Relaxed structures: Pmn21 Ag3PS4(110) on R-3 Y6WO12(01-12)

1 cell of Ag3PS4(110) on 1 of Y6WO12(01-12), with [001] along [01-1-1]; the film is strained by −1.1% and −4.6% in the plane and +3.4% along its normal. The learned potential PET-MAD placed the film on the substrate, for up to three pairs of terminations. DFT then relaxed up to 6 Å on each side of the interface, with the rest of the substrate held and the rest of the film rigid, and the same atoms of each slab alone.

The interface (30 Ag, 60 O, 10 P, 40 S, 5 W and 30 Y atoms), relaxed in r2SCAN+rVV10:
175
Lattice="6.4185 0 0 0 9.7368 0 0 0 60.48" pbc="T T F"
O 6.116 1.258 6.84
Y 6.283 9.087 7.66
O 2.111 8.631 7.868
Y 0.535 2.374 8.35
O 6.152 7.045 8.323
O 2.733 1.651 8.375
Y 1.646 6.368 9.063
O 4.524 9.268 9.126
O 1.423 4.129 9.302
O 3.716 5.506 9.273
W 2.695 9.717 9.269
O 0.73 0.428 9.497
Y 3.487 3.418 9.723
O 5.558 2.807 10.044
Y 4.873 7.079 10.153
O 2.448 8.135 10.404
O 3.169 1.045 10.854
O 0.381 6.11 10.862
Y 5.491 0.79 11.152
Y 0.536 4.03 11.452
O 5.745 8.457 11.751
O 2.902 3.747 11.858
O 3.763 6.407 12.276
O 0.501 2.033 12.385
Y 1.268 7.479 12.352
Y 2.526 1.447 13.046
O 5.376 4.354 13.183
O 4.63 0.777 13.258
W 3.518 4.868 13.353
O 2.406 8.96 13.447
O 1.66 5.382 13.522
Y 4.51 8.29 13.66
O 0.095 7.718 14.296
Y 5.769 2.277 14.353
O 3.3 3.273 14.426
O 1.274 1.242 14.946
O 4.08 5.95 14.856
Y 0.039 5.698 15.212
Y 1.545 8.907 15.563
O 0.31 3.626 15.829
O 3.923 8.655 15.919
O 4.702 1.595 16.349
Y 2.234 2.592 16.421
O 1.489 6.888 16.479
Y 3.493 6.315 17.115
O 5.596 5.646 17.327
O 6.343 9.223 17.252
W 4.485 0 17.422
O 3.373 4.091 17.517
O 2.627 0.514 17.592
Y 5.477 3.422 17.729
O 1.062 2.849 18.365
Y 0.318 7.145 18.423
O 4.267 8.141 18.496
O 5.047 1.081 18.925
O 2.241 6.111 19.015
Y 1.006 0.83 19.281
Y 2.512 4.038 19.632
O 1.277 8.495 19.898
O 4.889 3.787 19.988
O 5.669 6.464 20.418
O 2.456 2.019 20.548
Y 3.2 7.46 20.491
Y 4.46 1.447 21.185
O 0.891 4.354 21.322
O 0.145 0.777 21.397
W 5.452 4.868 21.492
O 4.34 8.96 21.586
O 3.594 5.382 21.661
Y 0.025 8.29 21.799
Y 1.288 2.259 22.5
O 2.047 7.704 22.455
O 5.219 3.307 22.57
O 6.022 5.98 22.99
O 3.217 1.25 23.093
Y 1.987 5.698 23.364
Y 3.474 8.915 23.724
O 2.224 3.624 23.977
O 5.808 8.66 24.006
O 0.145 1.622 24.449
Y 4.168 2.607 24.606
O 3.371 6.88 24.798
Y 5.442 6.354 25.151
O 1.825 9.248 25.348
O 1.083 5.626 25.419
W 6.335 0.009 25.573
O 5.262 4.209 25.648
O 4.505 0.495 25.678
Y 0.978 3.42 25.815
O 2.928 2.681 26.46
O 6.239 8.09 26.508
Y 1.969 7.244 26.578
O 0.539 1.095 26.962
Y 2.796 0.671 27.235
O 3.326 8.412 27.661
Ag 4.458 4.08 27.782
S 1.757 4.482 28.562
Ag 4.408 7.09 28.819
S 4.842 1.271 29.033
Ag 0.497 2.495 29.204
S 1.231 7.436 29.727
S 5.123 5.132 29.933
P 0.768 5.537 30.053
S 1.954 0.912 30.562
P 3.999 0.818 30.828
S 4.442 8.607 31.246
Ag 0.467 8.781 31.81
S 1.287 4.838 31.937
Ag 3.727 4.441 31.97
S 4.759 2.13 32.215
Ag 0.921 2.287 32.481
Ag 4.13 8.109 33.648
Ag 0.483 6.298 33.976
S 1.579 8.493 34.002
S 4.523 5.674 34.099
Ag 3.684 1.83 34.381
S 1.259 1.886 35.003
S 5.056 9.595 35.418
P 0.669 9.692 35.398
P 3.881 5.197 36.001
S 1.849 5.288 35.98
S 4.473 3.265 36.392
Ag 0.474 3.311 37.022
S 1.313 9.216 37.298
S 4.786 6.399 37.397
Ag 3.691 8.593 37.42
Ag 0.923 6.753 37.81
Ag 4.135 2.791 38.833
Ag 0.483 0.957 39.228
S 1.579 3.151 39.255
S 4.523 0.332 39.351
Ag 3.684 6.225 39.633
S 1.259 6.281 40.255
P 0.669 4.35 40.65
S 5.056 4.253 40.67
S 1.849 9.683 41.232
P 3.881 9.592 41.253
S 4.473 7.66 41.644
Ag 0.474 7.706 42.274
S 4.786 1.057 42.649
S 1.313 3.874 42.55
Ag 3.691 3.251 42.672
Ag 0.923 1.411 43.062
Ag 4.135 7.186 44.085
Ag 0.483 5.352 44.48
S 1.579 7.546 44.507
S 4.523 4.727 44.603
Ag 3.684 0.883 44.885
S 1.259 0.939 45.507
S 5.056 8.648 45.922
P 0.669 8.745 45.902
S 1.849 4.341 46.484
P 3.881 4.25 46.505
S 4.473 2.318 46.896
Ag 0.474 2.364 47.526
S 1.313 8.269 47.802
S 4.786 5.452 47.901
Ag 3.691 7.646 47.924
Ag 0.923 5.806 48.314
Ag 4.141 1.653 49.348
S 1.562 1.808 49.672
Ag 0.437 9.298 50.1
S 4.382 8.947 50.173
Ag 4.118 5.531 50.278
S 1.607 5.033 50.528
P 0.861 3.188 51.03
S 5.232 3.285 50.964
Ag 0.183 6.605 51.728
P 3.739 8.444 52.112
S 1.694 8.526 52.246
Ag 3.827 2.02 52.528
S 4.327 6.544 52.562
S 1.503 2.835 52.937
Ag 0.204 0.745 53.006
S 4.432 9.628 53.636

The strained slab of Pmn21 Ag3PS4(110) alone (30 Ag, 10 P and 40 S atoms), relaxed in r2SCAN+rVV10:
80
Lattice="6.4185 0 0 0 9.7368 0 0 0 38.4" pbc="T T F"
S 1.209 4.296 6.539
S 4.635 1.322 7.216
Ag 3.415 3.465 7.164
Ag 0.508 2.182 7.623
S 1.089 7.418 7.587
S 4.879 5.436 7.867
P 0.516 5.515 8.037
Ag 3.372 7.34 8.429
P 3.997 1.023 9.136
S 1.948 0.943 9.183
S 4.72 8.924 9.709
Ag 0.802 8.467 9.854
Ag 3.612 4.74 9.998
S 1.129 5.002 9.986
S 4.689 2.447 10.455
Ag 0.822 2.559 10.786
Ag 4.005 8.127 11.949
Ag 0.431 6.347 12.209
S 1.527 8.541 12.235
S 4.471 5.722 12.332
Ag 3.632 1.878 12.614
S 1.207 1.934 13.235
P 0.617 0.004 13.63
S 5.004 9.643 13.651
P 3.829 5.245 14.234
S 1.797 5.336 14.213
S 4.421 3.314 14.625
Ag 0.422 3.359 15.255
S 1.261 9.264 15.531
S 4.734 6.447 15.63
Ag 3.639 8.641 15.653
Ag 0.871 6.801 16.043
Ag 4.083 2.84 17.066
Ag 0.431 1.005 17.461
S 1.527 3.199 17.487
S 4.471 0.38 17.584
Ag 3.632 6.273 17.866
S 1.207 6.329 18.487
S 5.004 4.301 18.903
P 0.617 4.399 18.882
P 3.829 9.64 19.486
S 1.797 9.731 19.465
S 4.421 7.708 19.877
Ag 0.422 7.754 20.507
S 1.261 3.922 20.783
S 4.734 1.105 20.882
Ag 3.639 3.299 20.905
Ag 0.871 1.459 21.295
Ag 4.083 7.235 22.318
Ag 0.431 5.4 22.713
S 1.527 7.594 22.739
S 4.471 4.775 22.836
Ag 3.632 0.931 23.118
S 1.207 0.987 23.739
P 0.617 8.793 24.134
S 5.004 8.696 24.155
P 3.829 4.298 24.738
S 1.797 4.389 24.717
S 4.421 2.367 25.129
Ag 0.422 2.412 25.759
S 1.261 8.317 26.035
S 4.734 5.5 26.134
Ag 3.639 7.694 26.157
Ag 0.871 5.854 26.547
Ag 4.089 1.701 27.58
S 1.51 1.856 27.905
Ag 0.385 9.346 28.333
S 4.33 8.995 28.405
Ag 4.066 5.579 28.51
S 1.555 5.081 28.761
S 5.18 3.333 29.197
P 0.809 3.237 29.263
Ag 0.131 6.653 29.96
P 3.687 8.492 30.345
S 1.642 8.574 30.478
Ag 3.775 2.068 30.761
S 4.275 6.592 30.795
Ag 0.152 0.793 31.239
S 1.451 2.883 31.169
S 4.38 9.676 31.869

The interface (30 Ag, 60 O, 10 P, 40 S, 5 W and 30 Y atoms), relaxed in r2SCAN+rVV10:
175
Lattice="6.4185 0 0 0 9.7368 0 0 0 60.48" pbc="T T F"
Y 4.757 5.492 7.056
O 5.141 3.493 7.306
O 2.298 8.449 7.7
O 6.058 6.76 7.924
O 2.605 1.571 7.992
Y 0.389 2.398 8.259
O 3.641 5.606 8.795
Y 1.548 6.46 8.866
W 2.592 9.689 8.98
O 1.448 4.049 9.069
O 4.447 9.332 9.132
O 0.802 0.462 9.444
Y 3.52 3.224 9.366
O 5.582 2.84 9.99
Y 4.769 7.244 10.015
O 2.404 8.078 10.233
O 3.182 1.252 10.586
O 0.284 6.129 10.612
Y 5.463 0.798 10.95
Y 0.582 4.056 11.295
O 2.951 3.86 11.585
O 5.742 8.454 11.559
O 3.769 6.449 12.052
Y 1.265 7.478 12.135
O 0.52 2.073 12.22
Y 2.526 1.447 12.824
O 4.63 0.777 13.036
O 5.376 4.354 12.961
W 3.518 4.868 13.13
O 2.406 8.96 13.225
O 1.66 5.382 13.3
Y 4.51 8.29 13.438
Y 5.769 2.277 14.131
O 0.095 7.718 14.074
O 3.3 3.273 14.204
O 4.08 5.95 14.634
O 1.274 1.242 14.724
Y 0.039 5.698 14.99
Y 1.545 8.907 15.341
O 0.31 3.626 15.607
O 3.923 8.655 15.697
O 4.702 1.595 16.127
Y 2.234 2.592 16.199
O 1.489 6.888 16.257
Y 3.493 6.315 16.893
O 6.343 9.223 17.03
O 5.596 5.646 17.105
W 4.485 0 17.2
O 3.373 4.091 17.295
O 2.627 0.514 17.37
Y 5.477 3.422 17.507
O 1.062 2.849 18.143
Y 0.318 7.145 18.201
O 4.267 8.141 18.274
O 5.047 1.081 18.703
O 2.241 6.111 18.793
Y 1.006 0.83 19.059
Y 2.512 4.038 19.41
O 1.277 8.495 19.677
O 4.889 3.787 19.766
O 5.669 6.464 20.196
O 2.456 2.019 20.326
Y 3.2 7.46 20.269
Y 4.46 1.447 20.963
O 0.891 4.354 21.1
O 0.145 0.777 21.175
W 5.452 4.868 21.27
O 3.594 5.382 21.439
O 4.34 8.96 21.364
Y 0.025 8.29 21.577
O 2.027 7.671 22.184
Y 1.284 2.277 22.254
O 5.19 3.304 22.364
O 3.218 1.292 22.848
O 6.036 5.901 22.809
Y 1.984 5.695 23.129
Y 3.492 8.936 23.437
O 2.232 3.61 23.819
O 5.779 8.537 23.795
O 0.123 1.662 24.16
Y 4.152 2.506 24.42
O 3.39 6.904 24.403
O 1.746 9.237 24.895
Y 5.452 6.458 25.03
W 6.372 0.017 25.299
O 4.503 0.412 25.309
O 1.126 5.686 25.376
Y 0.934 3.333 25.555
O 5.252 4.125 25.627
Y 2.195 7.382 26.196
O 6.366 8.171 26.371
O 2.853 2.989 26.514
O 0.313 1.218 26.663
O 4.101 6.375 26.926
Y 4.14 4.328 27.458
S 2.885 9.358 28.336
Ag 5.246 0.629 28.435
Ag 2.062 1.924 28.43
Ag 5.187 7.416 28.507
S 6.167 3.016 28.868
S 2.295 6.378 29.484
P 2.022 8.33 29.906
S 0.008 8.718 30.103
S 3.251 3.169 30.433
P 5.273 3.493 30.675
S 5.564 5.472 30.988
Ag 1.627 5.227 31.667
S 2.8 8.872 31.761
Ag 5.089 0.113 32.049
S 6.225 2.311 32.075
Ag 2.412 1.601 32.337
Ag 5.426 5.763 33.443
S 2.84 5.386 33.82
Ag 1.744 7.58 33.794
S 5.784 8.205 33.917
Ag 4.945 2.312 34.199
S 2.52 2.255 34.82
P 1.93 4.186 35.215
S 6.317 4.283 35.236
S 3.11 8.59 35.798
P 5.142 8.681 35.819
S 5.735 0.876 36.21
Ag 1.735 0.83 36.84
S 2.574 4.662 37.116
Ag 4.952 5.285 37.238
S 6.047 7.479 37.215
Ag 2.184 7.125 37.628
Ag 5.396 1.35 38.651
Ag 1.744 3.185 39.046
S 2.84 0.99 39.072
S 5.784 3.81 39.169
Ag 4.945 7.653 39.451
S 2.52 7.597 40.072
P 1.93 9.528 40.467
S 6.317 9.625 40.488
S 3.11 4.195 41.05
P 5.142 4.286 41.071
S 5.735 6.218 41.462
Ag 1.735 6.172 42.092
S 2.574 0.267 42.368
Ag 4.952 0.89 42.49
S 6.047 3.084 42.467
Ag 2.184 2.73 42.88
Ag 5.396 6.692 43.903
S 2.84 6.332 44.324
Ag 1.744 8.527 44.298
S 5.784 9.152 44.421
Ag 4.945 3.258 44.703
S 2.52 3.202 45.324
P 1.93 5.133 45.719
S 6.317 5.23 45.74
S 3.11 9.537 46.302
P 5.142 9.628 46.323
S 5.735 1.823 46.714
Ag 1.735 1.777 47.344
S 2.574 5.609 47.62
Ag 4.952 6.232 47.742
S 6.047 8.426 47.719
Ag 2.184 8.072 48.132
Ag 5.402 2.489 49.165
S 2.823 2.333 49.49
Ag 1.698 4.58 49.918
S 5.643 4.931 49.99
Ag 5.379 8.347 50.095
S 2.869 8.845 50.346
S 0.075 0.856 50.782
P 2.122 0.953 50.848
Ag 1.444 7.273 51.545
P 5 5.434 51.93
S 2.955 5.352 52.063
Ag 5.088 2.122 52.346
S 5.588 7.334 52.38
S 2.764 1.306 52.755
Ag 1.465 3.397 52.824
S 5.693 4.25 53.454
